Relaxed surfaces of Ta2Zr6O17 (Ima2)

Miller indices refer to the conventional cell with roughly a = 41.0 Å, b = 5.0 Å, c = 5.3 Å. A slab's termination, or an adsorbate's site, needn't be the most stable one. Unless it was free, the lattice is the bulk crystal's, which may come from another functional.

A (100) slab (34 O, 4 Ta and 12 Zr atoms), relaxed in r2SCAN with the first 30 atoms held:
50
Lattice="4.964 0 0 0 5.3207 0 0 0 35.6276" pbc="T T F"
O 0.848 1.979 11.863
O 1.634 4.639 11.863
Zr 4.876 0.171 12.5
Zr 2.57 2.831 12.5
O 3.513 1.422 13.819
O 3.933 4.082 13.819
O 0.929 0.724 14.333
O 1.553 3.385 14.333
Zr 4.883 2.45 15.058
Zr 2.563 5.11 15.058
O 3.85 0.914 16.334
O 3.596 3.574 16.334
O 1.142 2.005 16.891
O 1.34 4.665 16.891
Ta 0 0.361 17.814
Ta 2.482 3.021 17.814
O 3.822 2.005 18.736
O 3.624 4.665 18.736
O 1.114 0.914 19.293
O 1.368 3.574 19.293
Zr 0.081 2.45 20.569
Zr 2.401 5.11 20.569
O 4.035 0.724 21.295
O 3.411 3.385 21.295
O 1.451 1.422 21.808
O 1.031 4.082 21.808
Zr 0.088 0.171 23.127
Zr 2.394 2.831 23.127
O 4.116 1.979 23.765
O 3.33 4.639 23.765
O 0.527 5.058 6.369
Ta 0.119 5.038 8.04
O 3.737 1.02 8.644
O 3.719 3.755 8.635
O 1.178 0.988 9.211
O 1.213 3.764 9.171
Zr 4.77 2.397 9.863
Zr 2.627 5.057 9.943
O 3.493 1.263 11.211
O 3.951 3.906 11.213
O 1.471 1.263 24.416
O 1.013 3.906 24.415
Zr 2.337 5.057 25.685
Zr 0.194 2.397 25.764
O 3.786 0.988 26.417
O 3.751 3.764 26.456
O 1.227 1.02 26.984
O 1.245 3.755 26.992
Ta 4.845 5.038 27.588
O 4.437 5.058 29.259

A (100) slab (34 O, 4 Ta and 12 Zr atoms), relaxed in r2SCAN with the first 28 atoms held:
50
Lattice="4.964 0 0 0 5.3207 0 0 0 34.7764" pbc="T T F"
O 1.472 1.247 12.403
O 1.01 3.907 12.403
O 4.116 1.979 13.028
O 3.33 4.639 13.028
Zr 0.088 0.171 13.666
Zr 2.394 2.831 13.666
O 1.451 1.422 14.985
O 1.031 4.082 14.985
O 4.035 0.724 15.498
O 3.411 3.385 15.498
Zr 0.081 2.45 16.224
Zr 2.401 5.11 16.224
O 1.114 0.914 17.5
O 1.368 3.574 17.5
O 3.822 2.005 18.057
O 3.624 4.665 18.057
Ta 0 0.361 18.98
Ta 2.482 3.021 18.98
O 1.142 2.005 19.902
O 1.34 4.665 19.902
O 3.85 0.914 20.459
O 3.596 3.574 20.459
Zr 4.883 2.45 21.735
Zr 2.563 5.11 21.735
O 0.929 0.724 22.461
O 1.553 3.385 22.461
O 3.513 1.422 22.974
O 3.933 4.082 22.974
O 1.21 1.768 7.483
O 1.272 4.429 7.483
O 3.795 1.784 8.219
O 3.651 4.445 8.219
Ta 0.173 0.312 8.52
Ta 2.309 2.972 8.52
O 1.475 1.406 9.833
O 1.007 4.066 9.833
O 4.203 0.599 10.56
O 3.243 3.259 10.56
Zr 0.066 2.483 11.095
Zr 2.416 5.144 11.095
Zr 4.811 0.213 24.258
Zr 2.635 2.873 24.258
O 0.863 2.016 24.859
O 1.619 4.676 24.859
O 3.493 1.344 25.634
O 3.953 4.005 25.634
Zr 0.148 2.514 26.698
Zr 2.334 5.174 26.698
O 0.731 0.766 27.408
O 1.751 3.426 27.408

A (811) slab (136 O, 16 Ta and 48 Zr atoms), relaxed in r2SCAN with the first 78 atoms held:
200
Lattice="7.2768 0 0 2.63 25.2247 0 0 0 26.9521" pbc="T T F"
O 7.459 4.204 11.351
Zr 8.871 15.776 11.547
Zr 5.486 9.511 11.608
Zr 5.123 15.708 11.643
Zr 2.1 3.382 11.732
Zr 1.763 9.459 11.682
O 5.632 17.897 11.719
Zr 5.653 3.329 11.807
Zr 3.823 12.493 11.767
Zr 4.871 22.304 11.847
Zr 8.619 22.372 11.75
O 6.668 23.218 11.809
Zr 4.327 0.137 11.947
Ta 7.752 6.269 11.922
Zr 7.342 12.419 11.872
Ta 4.037 6.222 11.988
O 2.026 11.582 11.954
Ta 3.65 18.816 12.015
Ta 7.289 18.816 12.015
Zr 0.569 0.063 12.052
O 3.295 16.92 12.138
O 6.058 1.33 12.447
O 2.302 7.381 12.367
O 5.668 13.654 12.409
O 5.937 5.861 12.502
O 4.814 20.277 12.51
O 7.184 10.381 12.572
O 8.44 14.128 12.627
O 3.889 4.209 12.824
O 9.27 19.405 12.781
O 3.184 23.144 12.806
O 2.53 0.268 12.868
O 4.737 8.069 12.869
O 4.507 10.868 12.968
O 7.712 16.935 13.085
O 1.234 5.203 13.436
O 1.351 2.681 13.516
O 7.459 7.503 13.673
O 3.534 13.346 13.738
O 8.188 21.911 13.666
O 2.168 9.531 13.78
O 5.066 15.768 13.775
O 6.933 19.34 13.841
O 7.641 24.779 13.882
O 6.193 3.386 13.994
O 5.415 22.276 14.039
O 7.326 12.433 14.144
O 4.073 18.444 14.147
O 0.411 0.091 14.207
O 3.889 6.115 14.166
O 4.072 2.115 14.319
Zr 5.485 13.687 14.515
Zr 2.1 7.422 14.576
Zr 1.736 13.619 14.611
Zr 5.99 1.293 14.7
Zr 5.653 7.369 14.65
Zr 7.714 10.404 14.735
O 2.245 15.807 14.687
Zr 5.233 20.283 14.718
Zr 2.267 1.24 14.775
Zr 3.956 10.33 14.84
Zr 8.761 20.215 14.815
O 3.282 21.129 14.777
Ta 4.365 4.18 14.89
O 5.916 9.492 14.922
Zr 3.571 23.272 14.915
Ta 0.651 4.133 14.957
Ta 3.902 16.727 14.984
Ta 7.541 16.727 14.984
Zr 7.09 23.198 15.02
O 7.185 14.831 15.106
O 6.193 5.292 15.335
O 2.281 11.565 15.377
O 5.302 24.466 15.415
O 2.551 3.771 15.471
O 3.798 8.292 15.541
O 8.705 18.188 15.478
O 5.054 12.039 15.595
O 7.996 9.51 7.611
O 2.877 17.592 7.736
O 5.11 0.664 7.753
O 6.722 11.806 7.796
O 1.661 13.723 7.835
O 4.663 3.745 7.905
O 4.189 20.012 7.853
O 3.785 9.935 7.961
O 6.996 16.573 7.994
O 7.549 4.314 8.145
O 5.869 7.462 8.138
O 6.407 22.742 8.074
O 2.352 1.115 8.221
O 3.663 6.293 8.241
O 3.373 22.773 8.263
Zr 1.252 11.574 8.492
O 5.245 13.834 8.493
O 8.782 20.123 8.548
Zr 8.389 17.889 8.644
Zr 4.639 18.051 8.566
O 6.528 19.17 8.646
Zr 5.592 5.272 8.705
O 0.23 0.103 8.781
Zr 5.037 11.434 8.767
Zr 7.211 14.655 8.756
Zr 4.782 24.343 8.801
Zr 4.154 2.052 8.878
Ta 4.007 8.244 8.915
Zr 8.352 24.383 8.887
Zr 0.627 2.201 8.987
Zr 1.87 5.378 8.971
Ta 7.432 8.463 8.98
Zr 3.34 14.448 8.957
Ta 3.186 21.059 8.996
Ta 6.881 21.137 9.046
O 2.055 7.821 9.17
O 2.304 3.444 9.451
O 5.73 9.489 9.475
O 3.262 12.367 9.456
O 1.761 15.734 9.48
O 4.526 16.247 9.583
O 8.31 22.334 9.599
O 6.05 2.403 9.836
O 7.434 6.271 9.802
O 6.645 25.063 9.846
O 5.209 21.403 9.936
O 8.131 10.237 9.965
O 7.803 12.963 9.976
O 3.635 18.936 10.123
O 4.795 4.829 10.518
O 4.626 7.339 10.525
O 3.53 9.559 10.644
O 6.882 15.395 10.72
O 8.334 17.838 10.716
O 4.322 24.035 10.685
O 5.514 11.658 10.769
O 1.133 1.683 10.905
O 2.965 21.354 10.95
O 2.331 5.46 11.034
O 3.443 14.474 11.09
O 7.349 20.487 11.08
O 8.85 24.371 11.061
O 3.854 2.163 11.17
O 7.328 8.207 11.193
O 5.98 17.389 15.748
O 0.534 2.074 15.762
O 1.377 5.952 15.811
O 7.045 21.024 15.791
O 1.06 8.752 15.939
O 9.058 23.365 15.904
O 4.588 14.931 16.155
O 5.192 2.97 16.281
O 5.445 0.495 16.48
O 4 5.344 16.62
O 1.922 13.719 16.637
O 4.722 19.841 16.566
O 5.99 7.418 16.718
O 7.386 11.309 16.716
O 4.279 22.593 16.738
O 3.672 17.347 16.759
O 9.248 20.276 16.946
O 7.621 4.043 17.026
O 2.803 1.467 17.128
O 3.813 10.345 17.166
O 8.315 16.354 17.204
O 6.915 23.129 17.212
Zr 5.547 11.367 17.562
Zr 1.976 11.47 17.615
Zr 1.947 18.24 17.568
Ta 0.935 2.199 17.738
Zr 2.041 5.335 17.668
Zr 5.757 5.317 17.727
Zr 4.348 8.19 17.695
Zr 7.774 8.271 17.83
Zr 7.465 21.094 17.831
Zr 8.727 24.246 17.819
O 3.366 25.222 17.761
Ta 4.692 1.958 17.868
O 2.449 7.373 17.916
Zr 5.296 18.451 17.949
Zr 5.21 24.228 17.863
Ta 8.578 14.574 18.137
Ta 4.78 14.877 18.053
O 7.371 18.919 18.126
Zr 3.805 21.28 18.175
O 6.66 14.414 18.282
O 7.586 6.23 18.439
O 5.929 9.463 18.36
O 4.556 12.915 18.354
O 6.559 1.873 18.569
O 1.474 9.856 18.589
O 9.007 22.291 18.61
O 4.444 0.07 18.72
O 4.68 3.623 18.671
O 5.323 16.576 18.704
O 5.682 20.632 18.74
O 1.89 3.414 18.756
O 2.995 15.192 18.824
O 3.446 19.08 18.765
O 4.833 6.624 18.857
O 1.472 12.84 18.975
O 4.518 23.008 19.164

A (101) slab (68 O, 8 Ta and 24 Zr atoms), relaxed in r2SCAN with the first 43 atoms held:
100
Lattice="4.964 0 0 2.482 20.7984 0 0 0 27.4126" pbc="T T F"
Ta 2.538 11.282 11.489
O 1.81 13.318 11.507
O 1.142 1.852 11.79
O 3.933 17.699 11.84
O 3.822 0.022 12.026
Zr 4.883 3.727 11.997
Zr 2.57 6.312 12.048
O 1.81 9.318 12.023
O 3.954 15.116 11.997
O 3.986 12.585 12.479
O 6.598 15.83 12.644
Zr 2.563 19.06 12.702
O 1.553 4.566 12.831
O 3.986 10.273 12.777
Ta 2.482 1.067 12.916
O 3.954 7.703 12.953
O 3.596 2.605 13.275
O 1.701 11.515 13.293
Zr 2.544 14.016 13.371
Zr 4.876 16.571 13.407
O 3.933 5.164 13.457
O 5.893 18.459 13.722
O 3.85 20.469 13.654
O 1.634 7.176 13.76
Zr 2.544 9.116 14.003
Ta 4.908 11.623 14.128
O 5.636 13.658 14.146
O 1.34 2.192 14.429
O 3.513 18.039 14.479
Zr 2.563 4.067 14.636
O 3.492 15.456 14.636
O 3.624 0.363 14.665
Zr 4.876 6.653 14.686
O 5.636 9.658 14.662
O 3.46 12.926 15.117
O 5.812 16.17 15.282
Zr 4.883 19.4 15.34
O 3.46 10.613 15.416
O 0.929 4.906 15.47
Ta 4.964 1.407 15.554
O 3.492 8.043 15.592
O 3.85 2.946 15.913
O 5.745 11.855 15.931
O 5.546 11.769 7.685
O 3.381 9.67 7.792
O 1.237 6.745 8.244
O 3.605 4.458 8.342
Ta 4.569 10.873 8.808
Zr 2.338 8.382 8.856
O 1.181 1.598 9.051
Zr 4.848 5.812 9.321
O 5.595 9.194 9.348
O 3.723 17.314 9.338
O 6.237 20.344 9.317
Zr 2.525 3.289 9.454
O 3.608 12.326 9.844
O 5.973 15.235 9.934
O 0.938 4.258 10.15
O 3.535 7.274 10.139
Zr 4.839 18.682 10.118
Ta 4.945 0.676 10.167
O 3.366 9.859 10.35
O 5.825 11.339 10.533
O 3.832 2.245 10.563
Zr 2.526 16.271 10.72
Zr 5.017 13.641 10.779
O 3.501 4.781 10.928
O 3.612 20.086 10.921
O 0.91 6.88 11.034
O 6.488 18.046 11.037
Zr 4.908 8.793 11.378
Zr 2.64 16.881 16.008
Zr 4.92 14.257 16.069
O 1.358 0.192 16.322
O 3.576 5.545 16.306
O 6.59 18.902 16.318
O 0.955 7.713 16.36
Zr 4.966 9.48 16.708
Ta 2.511 11.966 16.772
O 1.117 2.649 17.038
O 6.594 13.795 17.133
O 4.013 15.659 17.247
O 4.003 18.385 17.229
O 4.028 0.65 17.299
Zr 2.583 7.08 17.295
Zr 4.962 4.344 17.379
O 1.772 10.372 17.577
O 6.656 16.444 17.679
Ta 2.523 1.675 17.923
O 3.769 12.843 17.86
Zr 2.603 19.705 17.99
O 1.254 5.614 18.147
O 3.857 8.399 18.056
O 3.526 3.118 18.578
Zr 2.616 14.972 18.791
Zr 5.176 17.041 18.888
O 1.579 0.536 18.979
O 6.322 18.805 19.147
O 5.924 15.323 19.728
O 3.506 16.473 19.74

A (001) slab (136 O, 16 Ta and 48 Zr atoms), relaxed in r2SCAN with the first 76 atoms held:
200
Lattice="4.964 0 0 0 41.2551 0 0 0 25.6415" pbc="T T F"
O 0.781 10.314 10.831
O 4.183 30.941 10.831
Zr 4.883 2.755 11.21
Zr 4.902 7.844 11.228
Zr 4.902 12.784 11.228
Zr 4.883 17.872 11.21
Zr 0.081 23.383 11.21
Zr 0.062 28.471 11.228
Zr 0.062 33.412 11.228
Zr 0.081 38.5 11.21
Zr 2.57 5.313 11.591
Zr 2.57 15.314 11.591
Zr 2.394 25.941 11.591
Zr 2.394 35.942 11.591
Ta 2.538 10.314 11.673
Ta 2.426 30.941 11.673
Ta 2.482 0 11.781
Ta 2.482 20.628 11.781
O 1.81 8.297 11.951
O 1.81 12.331 11.951
O 3.154 28.924 11.951
O 3.154 32.958 11.951
O 1.553 3.481 12.144
O 1.553 17.146 12.144
O 3.411 24.109 12.144
O 3.411 37.774 12.144
O 3.596 1.48 12.334
O 3.596 19.148 12.334
O 1.368 22.107 12.334
O 1.368 39.775 12.334
O 3.954 6.577 12.667
O 3.954 14.051 12.667
O 1.01 27.204 12.667
O 1.01 34.678 12.667
O 3.933 3.994 12.842
O 3.986 9.148 12.821
O 3.986 11.48 12.821
O 3.933 16.633 12.842
O 1.031 24.622 12.842
O 0.978 29.776 12.821
O 0.978 32.107 12.821
O 1.031 37.261 12.842
O 1.34 0.922 13.425
O 1.634 5.951 13.399
O 1.634 14.677 13.399
O 1.34 19.705 13.425
O 3.624 21.55 13.425
O 3.33 26.579 13.399
O 3.33 35.304 13.399
O 3.624 40.333 13.425
O 1.701 10.314 13.491
O 3.263 30.941 13.491
Zr 2.563 2.755 13.87
Zr 2.544 7.844 13.889
Zr 2.544 12.784 13.889
Zr 2.563 17.872 13.87
Zr 2.401 23.383 13.87
Zr 2.42 28.471 13.889
Zr 2.42 33.412 13.889
Zr 2.401 38.5 13.87
Zr 4.876 5.313 14.251
Ta 4.908 10.314 14.333
Zr 4.876 15.314 14.251
Zr 0.088 25.941 14.251
Ta 0.056 30.941 14.333
Zr 0.088 35.942 14.251
Ta 0 0 14.441
Ta 0 20.628 14.441
O 0.672 8.297 14.611
O 0.672 12.331 14.611
O 4.292 28.924 14.611
O 4.292 32.958 14.611
O 0.929 3.481 14.805
O 0.929 17.146 14.805
O 4.035 24.109 14.805
O 4.035 37.774 14.805
O 3.675 4.011 7.663
O 3.526 16.646 7.684
O 1.289 24.638 7.663
O 1.438 37.273 7.684
O 3.741 9.357 7.772
O 1.143 14.327 7.817
O 1.223 29.984 7.772
O 3.821 34.955 7.817
O 1.356 6.316 7.876
O 1.397 10.825 7.928
O 3.608 26.944 7.876
O 3.567 31.452 7.928
O 1.229 1.037 7.992
O 1.164 19.603 7.993
O 3.735 21.665 7.992
O 3.8 40.231 7.993
Zr 2.596 2.728 8.626
Zr 2.502 7.915 8.609
Zr 2.032 12.758 8.633
Zr 2.368 23.355 8.626
Zr 2.462 28.543 8.609
Zr 2.932 33.385 8.633
Zr 2.479 17.964 8.656
Zr 2.485 38.591 8.656
Zr 4.952 5.234 8.812
Zr 0.012 25.862 8.812
Zr 4.726 15.418 8.854
Zr 0.238 36.045 8.854
Ta 0.038 0.015 8.988
Ta 4.867 10.288 9.01
Ta 4.926 20.642 8.988
Ta 0.097 30.916 9.01
O 0.763 8.477 9.278
O 0.257 12.381 9.265
O 4.201 29.104 9.278
O 4.707 33.008 9.265
O 0.97 3.532 9.417
O 0.884 17.077 9.417
O 3.994 24.159 9.417
O 4.08 37.705 9.417
O 3.869 1.49 9.58
O 3.831 19.15 9.584
O 1.095 22.118 9.58
O 1.133 39.777 9.584
O 3.565 6.563 9.728
O 1.399 27.191 9.728
O 3.336 14.116 9.758
O 1.628 34.743 9.758
O 3.302 11.425 10.072
O 1.662 32.053 10.072
O 3.527 3.958 10.263
O 3.453 9.058 10.275
O 3.478 16.697 10.276
O 1.437 24.585 10.263
O 1.511 29.686 10.275
O 1.486 37.325 10.276
O 1.181 0.937 10.73
O 0.892 5.961 10.659
O 0.811 14.651 10.65
O 1.193 19.675 10.721
O 3.783 21.564 10.73
O 4.072 26.588 10.659
O 4.153 35.278 10.65
O 3.771 40.303 10.721
O 3.677 1.35 15.017
O 3.664 19.296 15.017
O 1.287 21.978 15.017
O 1.3 39.924 15.017
O 3.482 6.47 15.178
O 3.434 14.139 15.2
O 1.482 27.098 15.178
O 1.53 34.766 15.2
O 3.293 11.514 15.411
O 1.671 32.142 15.411
O 3.319 9.062 15.532
O 1.645 29.689 15.532
O 3.508 16.711 15.645
O 1.456 37.338 15.645
O 3.537 3.946 15.68
O 1.427 24.573 15.68
O 1.023 1.02 16.058
O 0.902 6.19 16.065
O 0.482 10.267 16.09
O 0.791 14.522 16.056
O 0.998 19.63 16.059
O 3.941 21.648 16.058
O 4.062 26.818 16.065
O 4.482 30.895 16.09
O 4.173 35.15 16.056
O 3.966 40.258 16.059
Zr 4.925 2.709 16.62
Zr 4.904 7.999 16.611
Zr 4.883 17.94 16.609
Zr 0.039 23.337 16.62
Zr 0.06 28.626 16.611
Zr 0.081 38.567 16.609
Zr 4.66 12.657 16.689
Zr 0.304 33.285 16.689
Ta 2.496 0.014 16.796
Zr 2.534 5.44 16.824
Zr 2.427 15.255 16.799
Ta 2.468 20.641 16.796
Zr 2.43 26.068 16.824
Zr 2.537 35.882 16.799
Ta 2.32 10.427 17.012
Ta 2.644 31.055 17.012
O 1.196 3.826 17.543
O 1.439 12.074 17.472
O 3.768 24.454 17.543
O 3.525 32.702 17.472
O 1.176 16.881 17.557
O 3.788 37.509 17.557
O 3.467 1.306 17.686
O 3.699 6.7 17.73
O 1.537 8.758 17.657
O 3.441 19.355 17.684
O 1.497 21.933 17.686
O 1.265 27.328 17.73
O 3.427 29.385 17.657
O 1.523 39.983 17.684
O 3.592 14.067 17.775
O 1.372 34.695 17.775
O 3.806 10.935 17.924
O 1.158 31.562 17.924
